Relaxed structures from a DFT study of GaMe adsorbed on α-cristobalite SiO2(101) with 4.9 single silanols per nm²

They can include metastable forms and reference structures, such as a clean host or a free molecule. Learned potentials proposed many of the starting structures, and made any amorphous part.

A slab (CGaH19O64Si32), relaxed in r2SCAN+rVV10 with the first 40 atoms held:
117
Lattice="12.8567 0 0 -2.0524 12.6918 0 0 0 25" pbc="T T F"
H 7.08 2.814 5
H 3.353 5.987 5
H -0.375 9.16 5
H 8.755 12.333 5
H 1.73 0.184 5.474
H 10.859 3.357 5.474
H 7.132 6.53 5.474
H 3.405 9.703 5.474
O 5.86 1.102 6.332
O 2.133 4.275 6.332
O 11.262 7.448 6.332
O 7.535 10.621 6.332
Si 6.589 2.542 6.355
Si 2.862 5.715 6.355
Si -0.866 8.888 6.355
Si 8.264 12.061 6.355
Si 2.254 0.294 6.843
O 9.267 0.518 6.773
Si 11.383 3.467 6.843
O 5.539 3.691 6.773
Si 7.656 6.64 6.843
O 1.812 6.864 6.773
Si 3.929 9.813 6.843
O 10.941 10.037 6.773
O 0 2.816 6.898
O 9.129 5.989 6.898
O 5.402 9.162 6.898
O 1.675 12.335 6.898
Si 5.232 0.017 7.345
O 2.383 1.84 7.29
Si 1.505 3.19 7.345
O 11.512 5.013 7.29
Si 10.634 6.363 7.345
O 7.785 8.186 7.29
Si 6.907 9.536 7.345
O 4.058 11.358 7.29
O 7.806 2.577 7.414
O 4.078 5.75 7.414
O 0.351 8.923 7.414
O 9.48 12.096 7.414
Si 5.382 4.895 7.844
Si 9.101 1.718 7.852
O 10.407 2.67 7.864
O 6.68 5.853 7.862
Si 1.65 8.065 7.854
O 2.952 9.022 7.863
Si 10.778 11.236 7.853
O -0.775 12.191 7.864
O 5.233 0.648 8.832
O 1.539 3.798 8.842
O 10.66 7.009 8.822
O 6.934 10.192 8.816
O 8.861 1.149 9.343
O 5.217 4.318 9.341
O 10.584 10.642 9.343
O 1.468 7.492 9.355
O 9.233 5.337 10.245
O 5.427 8.566 10.213
Si 6.245 9.962 10.249
Si 4.574 0.444 10.286
O 0.016 2.192 10.268
Si 0.855 3.571 10.286
Si 9.999 6.764 10.268
O 1.712 11.732 10.304
O 3.588 1.678 10.62
O -0.121 4.82 10.594
O 8.969 7.962 10.603
O 5.243 11.183 10.576
Si 9.373 1.339 10.868
Si 5.706 4.586 10.859
Si 1.939 7.712 10.891
Si 11.04 10.873 10.881
O 10.832 0.687 11.033
O 7.158 3.954 11.149
O 3.413 7.108 11.147
O -0.346 10.256 11.14
O 5.826 6.158 11.193
O 2.047 9.285 11.249
O -1.695 12.441 11.223
O 9.52 2.903 11.251
O 5.741 0.462 11.405
Si 12.355 1.11 11.37
O 1.997 3.558 11.442
Si 8.716 4.295 11.382
O 11.162 6.791 11.393
Si 4.959 7.51 11.355
O 7.397 9.948 11.384
Si 1.191 10.645 11.39
Si 8.722 9.091 11.741
Si 5.006 12.278 11.747
O 8.329 0.58 11.847
Si 3.393 2.816 11.756
O 4.625 3.856 11.812
Si -0.373 5.927 11.75
O 0.891 6.934 11.848
O 9.987 10.092 11.83
O 12.521 1.766 12.838
O 8.954 4.965 12.847
O 5.203 8.177 12.821
O 1.377 11.27 12.893
H 6.114 8.143 13.148
O 4.638 11.535 13.146
O 3.298 2.139 13.245
H 9.861 4.923 13.182
O -0.726 5.187 13.157
O 8.357 8.374 13.159
H 2.285 11.331 13.227
H -0.336 4.32 13.319
H 5.033 10.675 13.327
H 8.772 7.528 13.354
H 0.253 1.25 13.45
H 4.114 2.138 13.756
Ga 2.186 0.232 14.367
H 4.824 0.218 14.827
C 3.91 0.163 15.431
H 1.914 11.928 16.01
H 3.937 0.988 16.152

A slab (CGaH19O64Si32), relaxed in r2SCAN+rVV10 with the first 40 atoms held:
117
Lattice="12.8567 0 0 -2.0524 12.6918 0 0 0 25" pbc="T T F"
H 7.08 2.814 5
H 3.353 5.987 5
H -0.375 9.16 5
H 8.755 12.333 5
H 1.73 0.184 5.474
H 10.859 3.357 5.474
H 7.132 6.53 5.474
H 3.405 9.703 5.474
O 5.86 1.102 6.332
O 2.133 4.275 6.332
O 11.262 7.448 6.332
O 7.535 10.621 6.332
Si 6.589 2.542 6.355
Si 2.862 5.715 6.355
Si -0.866 8.888 6.355
Si 8.264 12.061 6.355
Si 2.254 0.294 6.843
O 9.267 0.518 6.773
Si 11.383 3.467 6.843
O 5.539 3.691 6.773
Si 7.656 6.64 6.843
O 1.812 6.864 6.773
Si 3.929 9.813 6.843
O 10.941 10.037 6.773
O 0 2.816 6.898
O 9.129 5.989 6.898
O 5.402 9.162 6.898
O 1.675 12.335 6.898
Si 5.232 0.017 7.345
O 2.383 1.84 7.29
Si 1.505 3.19 7.345
O 11.512 5.013 7.29
Si 10.634 6.363 7.345
O 7.785 8.186 7.29
Si 6.907 9.536 7.345
O 4.058 11.358 7.29
O 7.806 2.577 7.414
O 4.078 5.75 7.414
O 0.351 8.923 7.414
O 9.48 12.096 7.414
Si 1.65 8.063 7.849
Si 10.776 11.237 7.848
Si 9.109 1.719 7.854
O 10.408 2.677 7.863
Si 5.379 4.893 7.856
O 6.68 5.849 7.862
O 2.95 9.023 7.865
O -0.772 12.186 7.867
O 5.206 0.626 8.839
O 1.539 3.844 8.816
O 10.675 7.015 8.817
O 6.927 10.189 8.821
O 1.46 7.47 9.341
O 10.538 10.656 9.335
O 8.949 1.151 9.36
O 5.205 4.332 9.361
O 0.18 2.131 10.248
O 9.239 5.33 10.213
O 5.477 8.532 10.232
Si 4.619 0.462 10.331
Si 0.901 3.581 10.27
Si 10.012 6.75 10.257
Si 6.282 9.936 10.273
O 1.773 11.746 10.457
O -0.161 4.754 10.605
O 8.983 7.944 10.598
O 3.629 1.683 10.674
O 5.274 11.141 10.652
Si 9.468 1.367 10.884
Si 5.703 4.556 10.889
Si 1.952 7.66 10.87
Si 11.07 10.827 10.852
O -0.317 10.169 10.978
O 10.944 0.766 11.115
O 7.173 3.932 11.119
O 3.432 7.064 11.094
O 9.559 2.931 11.266
O 5.839 6.127 11.251
O 2.062 9.226 11.258
O -1.621 12.38 11.254
O 5.865 0.52 11.357
Si 12.499 1.094 11.38
O 2.062 3.664 11.386
Si 8.719 4.305 11.364
O 11.174 6.768 11.383
Si 4.966 7.479 11.36
O 7.453 9.938 11.388
Si 1.188 10.574 11.393
Si -0.374 5.889 11.743
Si 5.091 12.315 11.75
O 8.443 0.569 11.849
Si 3.379 2.82 11.814
O 0.911 6.872 11.826
Si 8.763 9.061 11.751
O 10.045 10.048 11.834
O 4.658 3.812 11.866
O -0.12 1.755 12.846
O 8.941 5.013 12.817
O 5.138 8.177 12.825
O 1.278 11.102 12.941
H 0.791 1.743 13.177
O 2.998 2.18 13.245
H 9.837 4.947 13.176
O -0.734 5.194 13.171
H 6.021 8.129 13.212
O 8.422 8.336 13.166
O 4.756 11.652 13.212
H 8.74 7.435 13.289
H 4.904 10.705 13.327
H -0.298 4.364 13.39
H 1.224 10.418 13.617
H 3.654 1.589 13.696
Ga 2.837 12.41 14.518
H 3.171 9.766 14.72
C 2.964 10.591 15.413
H 2.046 10.351 15.961
H 3.772 10.599 16.152

A slab (CGaH19O64Si32), relaxed in r2SCAN+rVV10 with the first 40 atoms held:
117
Lattice="12.8567 0 0 -2.0524 12.6918 0 0 0 25" pbc="T T F"
H 7.08 2.814 5
H 3.353 5.987 5
H -0.375 9.16 5
H 8.755 12.333 5
H 1.73 0.184 5.474
H 10.859 3.357 5.474
H 7.132 6.53 5.474
H 3.405 9.703 5.474
O 5.86 1.102 6.332
O 2.133 4.275 6.332
O 11.262 7.448 6.332
O 7.535 10.621 6.332
Si 6.589 2.542 6.355
Si 2.862 5.715 6.355
Si -0.866 8.888 6.355
Si 8.264 12.061 6.355
Si 2.254 0.294 6.843
O 9.267 0.518 6.773
Si 11.383 3.467 6.843
O 5.539 3.691 6.773
Si 7.656 6.64 6.843
O 1.812 6.864 6.773
Si 3.929 9.813 6.843
O 10.941 10.037 6.773
O 0 2.816 6.898
O 9.129 5.989 6.898
O 5.402 9.162 6.898
O 1.675 12.335 6.898
Si 5.232 0.017 7.345
O 2.383 1.84 7.29
Si 1.505 3.19 7.345
O 11.512 5.013 7.29
Si 10.634 6.363 7.345
O 7.785 8.186 7.29
Si 6.907 9.536 7.345
O 4.058 11.358 7.29
O 7.806 2.577 7.414
O 4.078 5.75 7.414
O 0.351 8.923 7.414
O 9.48 12.096 7.414
Si 10.773 11.238 7.845
Si 9.108 1.719 7.853
O 10.408 2.676 7.864
Si 5.378 4.892 7.856
O 6.68 5.848 7.863
Si 1.65 8.066 7.856
O 2.953 9.021 7.864
O -0.772 12.184 7.868
O 5.24 0.642 8.83
O 1.538 3.819 8.83
O 10.671 7.007 8.82
O 6.929 10.179 8.825
O 10.498 10.671 9.331
O 8.944 1.139 9.353
O 5.198 4.324 9.359
O 1.464 7.513 9.365
O 0.171 2.089 10.25
O 9.255 5.291 10.209
O 5.522 8.477 10.233
Si 4.623 0.395 10.296
Si 0.906 3.534 10.284
Si 10.017 6.719 10.261
Si 6.295 9.899 10.276
O 1.799 11.66 10.312
O -0.144 4.711 10.639
O 8.978 7.901 10.616
O 3.601 1.586 10.662
O 5.266 11.084 10.66
Si 11.059 10.802 10.837
Si 9.455 1.334 10.881
Si 5.697 4.511 10.892
Si 1.949 7.677 10.904
O -0.323 10.152 10.89
O 10.929 0.719 11.108
O 7.176 3.905 11.103
O 3.433 7.086 11.108
O 9.557 2.894 11.276
O 5.804 6.073 11.294
Si 1.166 10.58 11.342
O -1.62 12.348 11.293
O 5.831 0.437 11.366
Si 12.48 1.06 11.383
O 2.065 3.571 11.408
Si 8.722 4.273 11.36
O 11.184 6.737 11.379
Si 4.977 7.455 11.377
O 2.04 9.231 11.355
O 7.47 9.919 11.386
O 8.419 0.535 11.832
Si 3.389 2.724 11.806
O 4.668 3.713 11.848
Si -0.365 5.865 11.757
O 0.919 6.844 11.832
Si 8.769 9.032 11.758
O 10.061 10.006 11.829
Si 5.08 12.26 11.754
O 8.936 4.983 12.812
O 5.165 8.171 12.829
O -0.163 1.73 12.85
O 1.178 11.202 12.856
H 0.668 12.013 12.971
H 0.743 1.748 13.188
O 3.035 2.043 13.232
H 9.83 4.923 13.176
O -0.74 5.189 13.19
H 6.048 8.117 13.217
O 8.417 8.326 13.18
O 4.777 11.607 13.225
H 8.757 7.437 13.33
H 4.907 10.657 13.342
H -0.296 4.371 13.433
H 3.717 1.504 13.712
Ga 2.875 12.254 14.608
H 3.155 9.663 14.691
C 3.181 10.457 15.444
H 4.149 10.416 15.953
H 2.408 10.234 16.184

A slab (CGaH19O64Si32), relaxed in r2SCAN+rVV10 with the first 40 atoms held:
117
Lattice="12.8567 0 0 -2.0524 12.6918 0 0 0 25" pbc="T T F"
H 7.08 2.814 5
H 3.353 5.987 5
H -0.375 9.16 5
H 8.755 12.333 5
H 1.73 0.184 5.474
H 10.859 3.357 5.474
H 7.132 6.53 5.474
H 3.405 9.703 5.474
O 5.86 1.102 6.332
O 2.133 4.275 6.332
O 11.262 7.448 6.332
O 7.535 10.621 6.332
Si 6.589 2.542 6.355
Si 2.862 5.715 6.355
Si -0.866 8.888 6.355
Si 8.264 12.061 6.355
Si 2.254 0.294 6.843
O 9.267 0.518 6.773
Si 11.383 3.467 6.843
O 5.539 3.691 6.773
Si 7.656 6.64 6.843
O 1.812 6.864 6.773
Si 3.929 9.813 6.843
O 10.941 10.037 6.773
O 0 2.816 6.898
O 9.129 5.989 6.898
O 5.402 9.162 6.898
O 1.675 12.335 6.898
Si 5.232 0.017 7.345
O 2.383 1.84 7.29
Si 1.505 3.19 7.345
O 11.512 5.013 7.29
Si 10.634 6.363 7.345
O 7.785 8.186 7.29
Si 6.907 9.536 7.345
O 4.058 11.358 7.29
O 7.806 2.577 7.414
O 4.078 5.75 7.414
O 0.351 8.923 7.414
O 9.48 12.096 7.414
Si 10.774 11.237 7.848
Si 9.109 1.72 7.851
O 10.408 2.678 7.864
Si 5.379 4.893 7.853
O 6.68 5.849 7.862
Si 1.65 8.064 7.854
O 2.952 9.021 7.863
O -0.774 12.186 7.866
O 5.227 0.624 8.843
O 1.532 3.83 8.823
O 10.669 7.013 8.818
O 6.934 10.185 8.821
O 1.464 7.481 9.349
O 10.516 10.66 9.332
O 8.944 1.146 9.354
O 5.208 4.329 9.358
O 0.135 2.127 10.247
O 9.218 5.337 10.215
O 5.473 8.524 10.222
Si 4.597 0.424 10.317
Si 0.882 3.566 10.271
Si 10.002 6.754 10.256
Si 6.275 9.929 10.264
O 1.748 11.71 10.381
O -0.164 4.752 10.609
O 8.973 7.949 10.597
O 5.267 11.139 10.626
O 3.615 1.657 10.657
Si 11.054 10.822 10.848
Si 9.445 1.37 10.879
Si 5.692 4.551 10.889
Si 1.94 7.685 10.885
O -0.342 10.161 10.966
O 10.91 0.751 11.136
O 7.162 3.931 11.142
O 3.42 7.084 11.119
O 9.551 2.935 11.252
O 5.817 6.12 11.257
O 2.042 9.244 11.283
O -1.643 12.378 11.259
O 5.806 0.448 11.4
Si 12.468 1.086 11.381
O 2.037 3.613 11.398
Si 8.712 4.308 11.364
O 11.16 6.763 11.384
Si 4.959 7.484 11.363
O 7.433 9.935 11.391
Si 1.157 10.599 11.419
Si -0.38 5.891 11.742
Si 5.077 12.287 11.746
O 8.387 0.604 11.835
Si 3.371 2.787 11.805
O 0.9 6.874 11.827
Si 8.748 9.064 11.75
O 10.024 10.053 11.836
O 4.649 3.786 11.853
O -0.15 1.748 12.85
O 8.946 4.998 12.824
O 5.17 8.192 12.819
C 1.21 11.222 13.146
H 0.758 1.738 13.185
O 3.063 2.135 13.245
H 9.854 4.961 13.157
O -0.748 5.195 13.169
H 6.067 8.142 13.177
O 8.398 8.336 13.164
O 4.869 11.598 13.219
H 0.687 12.176 13.244
H 8.743 7.447 13.302
H 4.987 10.64 13.276
H -0.307 4.368 13.389
H 2.249 11.379 13.443
H 5.939 1.836 13.73
H 3.866 1.834 13.762
H 0.763 10.502 13.834
O 5.338 1.418 14.357
Ga 3.846 12.643 15.367
